Relaxed structures from a DFT study of an adlayer of CH3C on W(110)

They can include metastable forms and reference structures, such as a clean host or a free molecule. Learned potentials proposed many of the starting structures, and made any amorphous part.

A slab (C2H3W64), relaxed in rev-vdW-DF2 with the first 32 atoms held:
69
Lattice="10.9878 0 0 -3.6626 10.3594 0 0 0 25" pbc="T T F"
W 0 0 6
W 2.747 0 6
W 5.494 0 6
W 8.241 0 6
W -0.916 2.59 6
W 1.831 2.59 6
W 4.578 2.59 6
W 7.325 2.59 6
W -1.831 5.18 6
W 0.916 5.18 6
W 3.663 5.18 6
W 6.41 5.18 6
W -2.747 7.769 6
W 0 7.769 6
W 2.747 7.769 6
W 5.494 7.769 6
W 0.916 1.295 8.243
W 3.663 1.295 8.243
W 6.41 1.295 8.243
W 9.156 1.295 8.243
W 0 3.885 8.243
W 2.747 3.885 8.243
W 5.494 3.885 8.243
W 8.241 3.885 8.243
W -0.916 6.475 8.243
W 1.831 6.475 8.243
W 4.578 6.475 8.243
W 7.325 6.475 8.243
W -1.831 9.064 8.243
W 0.916 9.064 8.243
W 3.663 9.064 8.243
W 6.41 9.064 8.243
W -0.004 0.009 10.49
W 2.747 0 10.491
W 8.241 0 10.492
W 1.821 2.59 10.49
W 4.562 2.567 10.459
W 7.314 2.592 10.499
W 10.057 2.6 10.496
W 0.915 5.179 10.492
W 3.669 5.17 10.499
W 6.409 5.179 10.485
W 9.15 5.19 10.499
W -2.729 7.794 10.455
W 0.01 7.769 10.49
W 2.762 7.759 10.496
W 5.505 7.767 10.499
W 1.835 10.35 10.49
W 3.665 1.298 12.644
W -1.834 9.06 12.641
W 0.908 1.3 12.657
W 6.414 1.28 12.657
W 9.141 1.32 12.656
W 5.456 3.832 12.68
W -0.032 3.89 12.656
W 2.732 3.884 12.656
W 8.197 3.912 12.708
W 4.618 6.443 12.709
W -0.903 6.474 12.656
W 1.86 6.468 12.655
W 7.361 6.526 12.678
W 3.679 9.037 12.656
W 0.923 9.059 12.657
W 6.405 9.076 12.656
C 6.413 5.183 13.962
C 6.377 5.137 15.481
H 5.724 4.332 15.857
H 7.388 4.968 15.89
H 6.01 6.09 15.898

A slab (C8H12W64), relaxed in rev-vdW-DF2 with the first 32 atoms held:
84
Lattice="10.9878 0 0 -3.6626 10.3594 0 0 0 25" pbc="T T F"
W 0 0 6
W 2.747 0 6
W 5.494 0 6
W 8.241 0 6
W -0.916 2.59 6
W 1.831 2.59 6
W 4.578 2.59 6
W 7.325 2.59 6
W -1.831 5.18 6
W 0.916 5.18 6
W 3.663 5.18 6
W 6.41 5.18 6
W -2.747 7.769 6
W 0 7.769 6
W 2.747 7.769 6
W 5.494 7.769 6
W 0.916 1.295 8.243
W 3.663 1.295 8.243
W 6.41 1.295 8.243
W 9.156 1.295 8.243
W 0 3.885 8.243
W 2.747 3.885 8.243
W 5.494 3.885 8.243
W 8.241 3.885 8.243
W -0.916 6.475 8.243
W 1.831 6.475 8.243
W 4.578 6.475 8.243
W 7.325 6.475 8.243
W -1.831 9.064 8.243
W 0.916 9.064 8.243
W 3.663 9.064 8.243
W 6.41 9.064 8.243
W 5.497 0.029 10.467
W 8.229 0.02 10.501
W -0.904 2.57 10.501
W 1.828 2.561 10.467
W 4.566 2.613 10.519
W 7.324 2.619 10.467
W 0.928 5.157 10.519
W 3.666 5.209 10.467
W 6.398 5.2 10.501
W 9.158 5.151 10.467
W -2.735 7.75 10.501
W -0.003 7.74 10.467
W 2.735 7.793 10.519
W 5.493 7.799 10.467
W -0.904 10.336 10.519
W 7.326 10.33 10.467
W 8.241 3.885 12.62
W 6.41 9.065 12.62
W 0.927 1.222 12.675
W 3.663 1.295 12.733
W 9.157 1.295 12.652
W 6.399 1.368 12.675
W 0.023 3.829 12.703
W 2.747 3.885 12.73
W 5.471 3.941 12.703
W -0.905 6.403 12.675
W 1.831 6.475 12.733
W 4.568 6.548 12.675
W 7.325 6.475 12.652
W -1.808 9.009 12.703
W 0.916 9.065 12.729
W 3.64 9.12 12.703
C 5.524 0.034 14.019
C 1.803 2.555 14.019
C 3.691 5.214 14.019
C -0.028 7.735 14.019
C 5.631 0.138 15.527
C 1.696 2.452 15.528
C 3.802 5.319 15.527
C -0.136 7.632 15.527
H 6.165 1.049 15.848
H 1.159 1.544 15.85
H 4.337 6.229 15.847
H -0.668 6.722 15.849
H 1.151 3.32 15.938
H 4.352 4.453 15.936
H -0.688 8.497 15.936
H 2.519 9.632 15.937
H 4.633 0.145 15.998
H 2.694 2.441 15.998
H 2.805 5.327 16
H 0.862 7.628 15.999

A slab (C8H12W64), relaxed in rev-vdW-DF2 with the first 32 atoms held:
84
Lattice="10.9878 0 0 -3.6626 10.3594 0 0 0 25" pbc="T T F"
W 0 0 6
W 2.747 0 6
W 5.494 0 6
W 8.241 0 6
W -0.916 2.59 6
W 1.831 2.59 6
W 4.578 2.59 6
W 7.325 2.59 6
W -1.831 5.18 6
W 0.916 5.18 6
W 3.663 5.18 6
W 6.41 5.18 6
W -2.747 7.769 6
W 0 7.769 6
W 2.747 7.769 6
W 5.494 7.769 6
W 0.916 1.295 8.243
W 3.663 1.295 8.243
W 6.41 1.295 8.243
W 9.156 1.295 8.243
W 0 3.885 8.243
W 2.747 3.885 8.243
W 5.494 3.885 8.243
W 8.241 3.885 8.243
W -0.916 6.475 8.243
W 1.831 6.475 8.243
W 4.578 6.475 8.243
W 7.325 6.475 8.243
W -1.831 9.064 8.243
W 0.916 9.064 8.243
W 3.663 9.064 8.243
W 6.41 9.064 8.243
W -0.916 2.59 10.445
W 4.578 2.59 10.445
W -2.747 7.769 10.437
W 2.747 7.77 10.437
W 0 -0.001 10.514
W 2.747 0.001 10.484
W 5.494 -0.001 10.514
W 8.241 0.001 10.484
W 1.831 2.59 10.514
W 7.325 2.59 10.514
W -1.831 5.18 10.514
W 0.915 5.179 10.484
W 3.662 5.18 10.514
W 6.409 5.179 10.484
W 0 7.769 10.513
W 5.494 7.77 10.513
W 0.949 1.274 12.69
W 3.701 1.348 12.68
W 6.443 1.274 12.691
W 9.195 1.348 12.68
W -0.039 3.832 12.68
W 5.455 3.832 12.68
W 2.713 3.906 12.691
W 8.207 3.905 12.691
W -0.887 6.451 12.689
W 1.869 6.53 12.679
W 4.607 6.451 12.689
W 7.363 6.529 12.679
W -1.869 9.009 12.679
W 3.625 9.009 12.679
W 0.886 9.088 12.69
W 6.38 9.088 12.689
C 2.737 -0.001 13.957
C 0.919 5.185 13.957
C 6.417 5.183 13.957
C 4.577 10.352 13.957
C 2.757 0.049 15.478
C 8.273 0.034 15.478
C 0.889 5.14 15.478
C 6.391 5.134 15.478
H 7.252 0.051 15.896
H 1.75 0.261 15.875
H 3.437 0.828 15.861
H 8.806 0.919 15.86
H 0.308 4.283 15.859
H 5.746 4.325 15.859
H 7.405 4.972 15.882
H 1.909 5.062 15.89
H 0.44 6.059 15.89
H 6.021 6.085 15.898
H -0.584 9.443 15.903
H 5.113 9.499 15.884

A slab (C8H12W64), relaxed in rev-vdW-DF2 with the first 32 atoms held:
84
Lattice="10.9878 0 0 -3.6626 10.3594 0 0 0 25" pbc="T T F"
W 0 0 6
W 2.747 0 6
W 5.494 0 6
W 8.241 0 6
W -0.916 2.59 6
W 1.831 2.59 6
W 4.578 2.59 6
W 7.325 2.59 6
W -1.831 5.18 6
W 0.916 5.18 6
W 3.663 5.18 6
W 6.41 5.18 6
W -2.747 7.769 6
W 0 7.769 6
W 2.747 7.769 6
W 5.494 7.769 6
W 0.916 1.295 8.243
W 3.663 1.295 8.243
W 6.41 1.295 8.243
W 9.156 1.295 8.243
W 0 3.885 8.243
W 2.747 3.885 8.243
W 5.494 3.885 8.243
W 8.241 3.885 8.243
W -0.916 6.475 8.243
W 1.831 6.475 8.243
W 4.578 6.475 8.243
W 7.325 6.475 8.243
W -1.831 9.064 8.243
W 0.916 9.064 8.243
W 3.663 9.064 8.243
W 6.41 9.064 8.243
W 0.012 0.017 10.508
W 2.776 0.009 10.469
W 8.267 0.013 10.465
W -0.917 2.621 10.469
W 1.831 2.59 10.492
W 4.579 2.559 10.469
W 7.325 2.59 10.509
W 0.886 5.17 10.469
W 3.651 5.163 10.508
W 6.384 5.167 10.465
W 9.123 5.204 10.511
W 2.743 7.741 10.465
W -2.743 7.798 10.465
W 0 7.769 10.509
W 5.494 7.769 10.526
W 1.865 10.335 10.511
W 0.928 1.312 12.65
W 3.709 1.262 12.626
W -0.047 3.918 12.626
W 2.735 3.868 12.65
W 6.451 1.267 12.705
W 9.183 1.338 12.677
W 5.468 3.842 12.677
W 8.199 3.912 12.705
W 1.799 6.435 12.677
W 4.551 6.436 12.732
W -0.956 6.505 12.705
W 7.287 6.501 12.72
W 0.956 9.034 12.705
W 3.7 9.038 12.72
W -1.799 9.104 12.677
W 6.437 9.104 12.732
C 8.275 0.022 14.017
C 6.376 5.158 14.017
C 2.737 7.731 14.017
C -2.737 7.808 14.017
C 8.333 0.161 15.525
C 6.317 5.018 15.525
C 2.624 7.629 15.525
C -2.625 7.91 15.525
H 8.968 1.003 15.847
H 5.676 4.18 15.846
H 2.049 6.746 15.847
H -2.043 8.789 15.847
H 7.323 0.324 15.94
H 7.326 4.847 15.94
H -2.135 7.012 15.94
H 2.126 8.524 15.939
H 5.925 5.938 15.992
H 3.622 7.567 15.992
H 7.365 7.98 15.991
H 5.07 9.603 15.991

A slab (C8H12W64), relaxed in rev-vdW-DF2 with the first 32 atoms held:
84
Lattice="10.9878 0 0 -3.6626 10.3594 0 0 0 25" pbc="T T F"
W 0 0 6
W 2.747 0 6
W 5.494 0 6
W 8.241 0 6
W -0.916 2.59 6
W 1.831 2.59 6
W 4.578 2.59 6
W 7.325 2.59 6
W -1.831 5.18 6
W 0.916 5.18 6
W 3.663 5.18 6
W 6.41 5.18 6
W -2.747 7.769 6
W 0 7.769 6
W 2.747 7.769 6
W 5.494 7.769 6
W 0.916 1.295 8.243
W 3.663 1.295 8.243
W 6.41 1.295 8.243
W 9.156 1.295 8.243
W 0 3.885 8.243
W 2.747 3.885 8.243
W 5.494 3.885 8.243
W 8.241 3.885 8.243
W -0.916 6.475 8.243
W 1.831 6.475 8.243
W 4.578 6.475 8.243
W 7.325 6.475 8.243
W -1.831 9.064 8.243
W 0.916 9.064 8.243
W 3.663 9.064 8.243
W 6.41 9.064 8.243
W 7.314 2.598 10.43
W 0.009 7.763 10.439
W 5.509 0.022 10.454
W 8.245 0.008 10.501
W 1.819 2.572 10.476
W 4.561 2.601 10.508
W 10.065 2.584 10.501
W 0.906 5.171 10.52
W 3.648 5.19 10.495
W 6.394 5.193 10.509
W 9.141 5.159 10.455
W -2.726 7.757 10.516
W 2.752 7.782 10.52
W 5.506 7.786 10.479
W -3.645 10.346 10.504
W -0.897 10.345 10.515
W 0.954 1.294 12.639
W 6.432 1.366 12.648
W 8.183 3.84 12.647
W 6.424 9.03 12.641
W 3.693 1.293 12.701
W 9.173 1.283 12.651
W -0.038 3.877 12.699
W 2.698 3.866 12.704
W 5.445 3.922 12.694
W 7.339 6.447 12.702
W -0.902 6.464 12.707
W 1.829 6.479 12.733
W 4.58 6.529 12.705
W -1.799 9.042 12.714
W 0.931 9.058 12.703
W 3.658 9.105 12.7
C 5.527 0.047 13.983
C 9.122 5.134 13.983
C 3.671 5.168 14.005
C 0.051 7.738 14.055
C 5.652 0.223 15.482
C 8.987 4.95 15.481
C 3.724 5.181 15.525
C 0.067 7.74 15.565
H 8.296 4.131 15.741
H 6.183 1.152 15.752
H 4.41 4.399 15.894
H -1.024 4.706 15.935
H 4.082 6.147 15.92
H 2.554 9.745 15.929
H 4.66 0.25 15.965
H 2.733 4.98 15.965
H 8.614 5.87 15.963
H -0.139 6.746 15.985
H 1.036 8.08 15.962
H -0.703 8.43 15.956

A slab (C12H18W64), relaxed in rev-vdW-DF2 with the first 32 atoms held:
94
Lattice="10.9878 0 0 -3.6626 10.3594 0 0 0 25" pbc="T T F"
W 0 0 6
W 2.747 0 6
W 5.494 0 6
W 8.241 0 6
W -0.916 2.59 6
W 1.831 2.59 6
W 4.578 2.59 6
W 7.325 2.59 6
W -1.831 5.18 6
W 0.916 5.18 6
W 3.663 5.18 6
W 6.41 5.18 6
W -2.747 7.769 6
W 0 7.769 6
W 2.747 7.769 6
W 5.494 7.769 6
W 0.916 1.295 8.243
W 3.663 1.295 8.243
W 6.41 1.295 8.243
W 9.156 1.295 8.243
W 0 3.885 8.243
W 2.747 3.885 8.243
W 5.494 3.885 8.243
W 8.241 3.885 8.243
W -0.916 6.475 8.243
W 1.831 6.475 8.243
W 4.578 6.475 8.243
W 7.325 6.475 8.243
W -1.831 9.064 8.243
W 0.916 9.064 8.243
W 3.663 9.064 8.243
W 6.41 9.064 8.243
W 1.83 2.59 10.442
W 7.327 2.59 10.442
W 0.025 0.009 10.469
W 5.517 0.011 10.466
W -0.916 2.59 10.51
W 4.578 2.59 10.505
W 0.891 5.182 10.517
W 3.64 5.169 10.465
W 6.386 5.184 10.517
W 9.131 5.171 10.469
W -2.747 7.77 10.53
W 0.001 7.769 10.45
W 2.747 7.77 10.523
W 5.493 7.77 10.45
W -0.892 10.355 10.518
W 4.603 10.357 10.518
W 0.966 1.328 12.661
W 3.711 1.288 12.691
W 6.458 1.327 12.665
W 9.199 1.292 12.696
W -0.042 3.888 12.696
W 2.698 3.853 12.665
W 5.446 3.892 12.691
W 8.19 3.852 12.661
W -0.924 6.494 12.729
W 1.808 6.451 12.712
W 4.562 6.492 12.723
W 7.32 6.456 12.72
W 0.932 9.047 12.724
W 6.418 9.045 12.73
W -1.826 9.083 12.72
W 3.687 9.089 12.713
C 0.056 0.017 14.006
C 5.449 0.087 14.008
C 3.709 5.093 14.008
C 9.102 5.163 14.006
C 0.197 7.637 14.082
C 5.298 7.899 14.082
C 0.159 0.213 15.506
C 5.522 0.293 15.508
C 3.636 4.888 15.508
C 9.001 4.969 15.506
C 0.274 7.583 15.59
C 5.218 7.947 15.591
H 0.907 0.978 15.779
H 6.022 1.239 15.778
H 3.127 3.948 15.78
H 8.254 4.205 15.782
H 10.18 0.542 15.927
H -1.019 4.642 15.926
H 4.649 4.859 15.948
H 4.51 0.313 15.951
H 3.091 5.712 15.999
H 8.724 5.91 16.013
H 0.199 6.552 15.968
H 4.247 7.574 15.955
H 1.218 8.011 15.965
H 5.352 8.969 15.978
H -3.225 9.633 16.014
H 2.416 9.836 15.998
H 5.997 7.315 16.051
H -0.546 8.162 16.052

A slab (C12H18W64), relaxed in rev-vdW-DF2 with the first 32 atoms held:
94
Lattice="10.9878 0 0 -3.6626 10.3594 0 0 0 25" pbc="T T F"
W 0 0 6
W 2.747 0 6
W 5.494 0 6
W 8.241 0 6
W -0.916 2.59 6
W 1.831 2.59 6
W 4.578 2.59 6
W 7.325 2.59 6
W -1.831 5.18 6
W 0.916 5.18 6
W 3.663 5.18 6
W 6.41 5.18 6
W -2.747 7.769 6
W 0 7.769 6
W 2.747 7.769 6
W 5.494 7.769 6
W 0.916 1.295 8.243
W 3.663 1.295 8.243
W 6.41 1.295 8.243
W 9.156 1.295 8.243
W 0 3.885 8.243
W 2.747 3.885 8.243
W 5.494 3.885 8.243
W 8.241 3.885 8.243
W -0.916 6.475 8.243
W 1.831 6.475 8.243
W 4.578 6.475 8.243
W 7.325 6.475 8.243
W -1.831 9.064 8.243
W 0.916 9.064 8.243
W 3.663 9.064 8.243
W 6.41 9.064 8.243
W 2.748 7.769 10.442
W 8.239 7.77 10.442
W 5.47 0.005 10.517
W 10.964 0.002 10.517
W -0.914 2.59 10.45
W 1.831 2.59 10.522
W 4.577 2.59 10.45
W 7.325 2.59 10.53
W -1.808 5.175 10.517
W 0.938 5.19 10.465
W 3.687 5.178 10.517
W 6.434 5.188 10.469
W 0 7.769 10.505
W 5.494 7.769 10.51
W -0.938 10.349 10.465
W 4.553 10.351 10.469
W 0.893 1.27 12.712
W 3.647 1.313 12.723
W 6.407 1.275 12.72
W 9.149 1.315 12.73
W 0.016 3.867 12.724
W 2.769 3.911 12.711
W 5.501 3.865 12.731
W 8.243 3.904 12.72
W -0.867 6.468 12.691
W 1.879 6.506 12.665
W 4.62 6.472 12.696
W 7.375 6.508 12.661
W -1.879 9.033 12.666
W 3.612 9.031 12.661
W 0.867 9.072 12.691
W 6.368 9.067 12.696
C 6.466 5.195 14.006
C 0.868 5.267 14.008
C -0.867 10.272 14.008
C 4.522 10.345 14.006
C -0.707 2.45 14.082
C 4.365 2.732 14.082
C 6.568 5.389 15.506
C 0.94 5.472 15.508
C -0.938 10.069 15.508
C 4.42 10.15 15.506
C -0.623 2.395 15.59
C 4.277 2.786 15.59
H 7.319 6.15 15.781
H 1.441 6.416 15.78
H -1.442 9.126 15.781
H 3.67 9.389 15.781
H 5.603 5.722 15.926
H 5.386 9.819 15.926
H 0.075 10.045 15.948
H 2.174 0.53 15.998
H 7.809 0.733 16.013
H 10.267 1.366 15.969
H 3.31 2.402 15.952
H 0.334 2.799 15.958
H 4.396 3.812 15.972
H 6.842 4.447 16.013
H 1.495 4.653 15.998
H -0.073 5.492 15.95
H 5.064 2.168 16.058
H 9.563 2.995 16.056

A slab (C12H18W64), relaxed in rev-vdW-DF2 with the first 32 atoms held:
94
Lattice="10.9878 0 0 -3.6626 10.3594 0 0 0 25" pbc="T T F"
W 0 0 6
W 2.747 0 6
W 5.494 0 6
W 8.241 0 6
W -0.916 2.59 6
W 1.831 2.59 6
W 4.578 2.59 6
W 7.325 2.59 6
W -1.831 5.18 6
W 0.916 5.18 6
W 3.663 5.18 6
W 6.41 5.18 6
W -2.747 7.769 6
W 0 7.769 6
W 2.747 7.769 6
W 5.494 7.769 6
W 0.916 1.295 8.243
W 3.663 1.295 8.243
W 6.41 1.295 8.243
W 9.156 1.295 8.243
W 0 3.885 8.243
W 2.747 3.885 8.243
W 5.494 3.885 8.243
W 8.241 3.885 8.243
W -0.916 6.475 8.243
W 1.831 6.475 8.243
W 4.578 6.475 8.243
W 7.325 6.475 8.243
W -1.831 9.064 8.243
W 0.916 9.064 8.243
W 3.663 9.064 8.243
W 6.41 9.064 8.243
W -2.746 7.769 10.442
W 2.746 7.77 10.442
W 5.47 0.002 10.517
W 10.964 0.005 10.517
W 1.831 2.59 10.53
W 4.58 2.589 10.45
W 7.325 2.59 10.523
W 10.071 2.59 10.45
W -1.807 5.178 10.517
W 0.941 5.188 10.469
W 3.687 5.175 10.517
W 6.432 5.19 10.466
W 0 7.769 10.51
W 5.494 7.769 10.505
W 4.556 10.349 10.465
W -0.941 10.351 10.469
W 0.911 1.276 12.72
W 3.654 1.314 12.73
W 6.386 1.27 12.712
W 9.14 1.312 12.724
W 0.009 3.866 12.73
W 2.751 3.904 12.72
W 5.51 3.867 12.724
W 8.265 3.909 12.713
W -0.873 6.472 12.696
W 1.882 6.508 12.661
W 4.627 6.467 12.691
W 7.374 6.506 12.665
W -1.882 9.031 12.661
W 3.614 9.033 12.665
W 0.873 9.067 12.696
W 6.361 9.071 12.691
C 0.972 5.195 14.006
C 6.364 5.266 14.008
C -0.971 10.344 14.006
C 4.625 10.272 14.008
C 4.779 2.455 14.082
C 9.876 2.721 14.082
C 1.075 5.389 15.506
C 6.437 5.472 15.508
C -1.073 10.149 15.507
C 4.553 10.066 15.508
C 4.858 2.401 15.59
C 9.797 2.773 15.59
H 1.822 6.153 15.781
H 6.94 6.415 15.779
H 4.049 9.123 15.779
H -1.82 9.386 15.782
H 0.108 5.716 15.927
H -0.105 9.821 15.926
H 5.565 10.043 15.95
H 7.663 0.527 15.998
H 2.313 0.731 16.013
H 4.773 1.371 15.969
H 8.846 2.361 15.962
H 5.808 2.819 15.962
H -1.098 3.802 15.971
H 1.353 4.448 16.012
H 6.991 4.652 15.997
H 5.425 5.493 15.951
H -0.381 2.18 16.052
H 4.046 2.989 16.053

A slab (C12H18W64), relaxed in rev-vdW-DF2 with the first 32 atoms held:
94
Lattice="10.9878 0 0 -3.6626 10.3594 0 0 0 25" pbc="T T F"
W 0 0 6
W 2.747 0 6
W 5.494 0 6
W 8.241 0 6
W -0.916 2.59 6
W 1.831 2.59 6
W 4.578 2.59 6
W 7.325 2.59 6
W -1.831 5.18 6
W 0.916 5.18 6
W 3.663 5.18 6
W 6.41 5.18 6
W -2.747 7.769 6
W 0 7.769 6
W 2.747 7.769 6
W 5.494 7.769 6
W 0.916 1.295 8.243
W 3.663 1.295 8.243
W 6.41 1.295 8.243
W 9.156 1.295 8.243
W 0 3.885 8.243
W 2.747 3.885 8.243
W 5.494 3.885 8.243
W 8.241 3.885 8.243
W -0.916 6.475 8.243
W 1.831 6.475 8.243
W 4.578 6.475 8.243
W 7.325 6.475 8.243
W -1.831 9.064 8.243
W 0.916 9.064 8.243
W 3.663 9.064 8.243
W 6.41 9.064 8.243
W 7.339 2.579 10.435
W 3.648 5.19 10.435
W -0.01 7.777 10.441
W -3.652 10.352 10.441
W 2.755 0.01 10.529
W 5.508 0.017 10.477
W -0.895 2.575 10.517
W 1.844 2.611 10.474
W 4.584 2.598 10.504
W 0.896 5.194 10.517
W 6.404 5.172 10.504
W 9.144 5.159 10.474
W 2.726 7.784 10.519
W 5.479 7.753 10.477
W 8.233 7.76 10.529
W 4.599 10.345 10.519
W 5.494 3.885 12.638
W 0.946 1.297 12.72
W 3.69 1.332 12.734
W 6.453 1.319 12.658
W 9.199 1.264 12.688
W 8.235 3.837 12.658
W 0 3.885 12.736
W 2.753 3.932 12.658
W 7.298 6.438 12.734
W -0.946 6.473 12.72
W 1.789 6.505 12.688
W 4.535 6.451 12.658
W 6.42 9.04 12.734
W -1.831 9.065 12.718
W 0.905 9.089 12.734
W 3.663 9.065 12.739
C 5.531 0.046 14.029
C 1.861 2.636 14.029
C 9.127 5.134 14.029
C 5.457 7.724 14.029
C 10.947 0.041 14.059
C 0.043 7.727 14.059
C 5.668 0.248 15.525
C 1.983 2.806 15.53
C 9.005 4.964 15.53
C 5.317 7.523 15.526
C 10.902 0.115 15.568
C 0.09 7.651 15.568
H 6.266 1.141 15.774
H 2.575 3.695 15.804
H 8.404 4.081 15.804
H 4.712 6.635 15.774
H 10.384 1.035 15.895
H 0.583 6.717 15.893
H 0.929 0.155 15.997
H 4.68 0.371 16.002
H 2.475 1.93 15.988
H 0.99 2.904 16.001
H -0.99 4.857 16
H 8.522 5.845 15.989
H 6.305 7.391 16.002
H -0.925 7.639 15.999
H 4.837 8.396 16.001
H 0.637 8.488 16.021
H 6.717 9.621 16.022
H 2.494 9.739 16.001

A slab (C16H24W64), relaxed in rev-vdW-DF2 with the first 32 atoms held:
104
Lattice="10.9878 0 0 -3.6626 10.3594 0 0 0 25" pbc="T T F"
W 0 0 6
W 2.747 0 6
W 5.494 0 6
W 8.241 0 6
W -0.916 2.59 6
W 1.831 2.59 6
W 4.578 2.59 6
W 7.325 2.59 6
W -1.831 5.18 6
W 0.916 5.18 6
W 3.663 5.18 6
W 6.41 5.18 6
W -2.747 7.769 6
W 0 7.769 6
W 2.747 7.769 6
W 5.494 7.769 6
W 0.916 1.295 8.243
W 3.663 1.295 8.243
W 6.41 1.295 8.243
W 9.156 1.295 8.243
W 0 3.885 8.243
W 2.747 3.885 8.243
W 5.494 3.885 8.243
W 8.241 3.885 8.243
W -0.916 6.475 8.243
W 1.831 6.475 8.243
W 4.578 6.475 8.243
W 7.325 6.475 8.243
W -1.831 9.064 8.243
W 0.916 9.064 8.243
W 3.663 9.064 8.243
W 6.41 9.064 8.243
W 2.742 0.01 10.488
W 8.236 0.01 10.487
W -0.91 2.58 10.487
W 1.841 2.598 10.482
W 4.583 2.58 10.487
W 7.335 2.598 10.482
W 0.906 5.171 10.482
W 3.657 5.19 10.488
W 6.4 5.171 10.482
W 9.151 5.19 10.487
W -2.737 7.778 10.482
W 0.005 7.759 10.488
W 2.756 7.778 10.482
W 5.499 7.759 10.487
W 1.822 10.351 10.482
W 7.316 10.351 10.482
W 0.916 1.295 12.729
W 3.663 1.295 12.705
W 6.41 1.295 12.729
W 9.156 1.295 12.704
W -0.037 3.898 12.704
W 2.784 3.871 12.704
W 5.457 3.898 12.704
W 8.278 3.871 12.704
W -0.915 6.474 12.704
W 1.832 6.475 12.729
W 4.579 6.475 12.704
W 7.326 6.475 12.729
W -1.793 9.051 12.703
W 0.88 9.078 12.704
W 3.701 9.051 12.703
W 6.374 9.079 12.704
C 5.149 0.254 14.041
C 10.641 0.255 14.041
C 2.178 2.335 14.041
C 7.673 2.335 14.041
C 0.571 5.433 14.04
C 6.066 5.431 14.039
C -2.401 7.517 14.039
C 3.093 7.516 14.04
C 5.1 0.128 15.547
C 10.592 0.132 15.547
C 2.227 2.46 15.547
C 7.721 2.457 15.546
C 0.521 5.309 15.545
C 6.017 5.308 15.545
C -2.35 7.643 15.544
C 3.145 7.641 15.545
H 2.893 3.274 15.888
H 8.39 3.269 15.889
H -0.149 4.498 15.887
H 5.347 4.498 15.887
H -1.683 8.457 15.884
H 3.811 8.456 15.884
H 0.774 9.671 15.887
H 6.264 9.677 15.889
H 4.716 1.063 15.989
H 10.211 1.068 15.988
H 2.608 1.523 15.989
H 8.098 1.519 15.988
H 1.231 2.638 15.98
H 6.725 2.639 15.978
H 1.516 5.126 15.979
H 7.013 5.123 15.977
H 0.145 6.248 15.987
H 5.644 6.247 15.987
H -1.971 6.707 15.988
H 3.528 6.705 15.986
H 2.15 7.819 15.98
H 7.643 7.825 15.978
H -3.062 10.313 15.979
H 2.434 10.312 15.98

A slab (C16H24W64), relaxed in rev-vdW-DF2 with the first 32 atoms held:
104
Lattice="10.9878 0 0 -3.6626 10.3594 0 0 0 25" pbc="T T F"
W 0 0 6
W 2.747 0 6
W 5.494 0 6
W 8.241 0 6
W -0.916 2.59 6
W 1.831 2.59 6
W 4.578 2.59 6
W 7.325 2.59 6
W -1.831 5.18 6
W 0.916 5.18 6
W 3.663 5.18 6
W 6.41 5.18 6
W -2.747 7.769 6
W 0 7.769 6
W 2.747 7.769 6
W 5.494 7.769 6
W 0.916 1.295 8.243
W 3.663 1.295 8.243
W 6.41 1.295 8.243
W 9.156 1.295 8.243
W 0 3.885 8.243
W 2.747 3.885 8.243
W 5.494 3.885 8.243
W 8.241 3.885 8.243
W -0.916 6.475 8.243
W 1.831 6.475 8.243
W 4.578 6.475 8.243
W 7.325 6.475 8.243
W -1.831 9.064 8.243
W 0.916 9.064 8.243
W 3.663 9.064 8.243
W 6.41 9.064 8.243
W 0.001 0.001 10.507
W 2.742 0.006 10.463
W 5.495 0.001 10.507
W 1.832 2.591 10.508
W 4.585 2.587 10.462
W 7.326 2.591 10.507
W 10.067 2.595 10.462
W -1.831 5.181 10.507
W 0.922 5.176 10.463
W 3.663 5.181 10.507
W 6.404 5.185 10.463
W -2.74 7.766 10.462
W 0.001 7.771 10.508
W 2.741 7.775 10.462
W 5.495 7.77 10.508
W 4.585 10.356 10.463
W 0.932 1.285 12.695
W 3.664 1.296 12.719
W 6.395 1.306 12.695
W 9.157 1.296 12.719
W -0.001 3.885 12.719
W 2.732 3.897 12.695
W 5.494 3.885 12.719
W 8.256 3.875 12.694
W -0.93 6.486 12.695
W 1.832 6.476 12.719
W 4.594 6.465 12.695
W 7.327 6.476 12.719
W -1.831 9.065 12.719
W 0.931 9.055 12.694
W 3.662 9.065 12.719
W 6.394 9.076 12.695
C 2.399 0.246 14.067
C 4.931 2.341 14.069
C 9.719 2.839 14.069
C 1.264 4.935 14.067
C 6.06 5.426 14.067
C -2.394 7.52 14.069
C 2.394 8.018 14.068
C 4.926 10.115 14.067
C 2.262 0.343 15.57
C 5.073 2.242 15.571
C 9.576 2.938 15.571
C 1.4 4.838 15.57
C 5.924 5.524 15.57
C -2.253 7.422 15.572
C 2.251 8.117 15.571
C 5.062 10.018 15.57
H 9.69 0.065 15.917
H 5.003 1.197 15.916
H 2.32 1.39 15.915
H 8.612 2.525 15.914
H 6.041 2.646 15.913
H 1.331 3.792 15.916
H -1.35 3.984 15.916
H 4.965 5.103 15.918
H 2.365 5.245 15.917
H 8.665 6.376 15.917
H 5.978 6.571 15.914
H 1.286 7.706 15.913
H -1.285 7.826 15.914
H 4.992 8.973 15.917
H 2.313 9.163 15.916
H -2.36 10.284 15.918
H 7.934 0.222 16.096
H -0.62 2.381 16.102
H 4.286 2.807 16.102
H 6.724 4.974 16.097
H 0.609 5.401 16.096
H 3.042 7.559 16.102
H 7.948 7.987 16.102
H -0.602 10.151 16.097
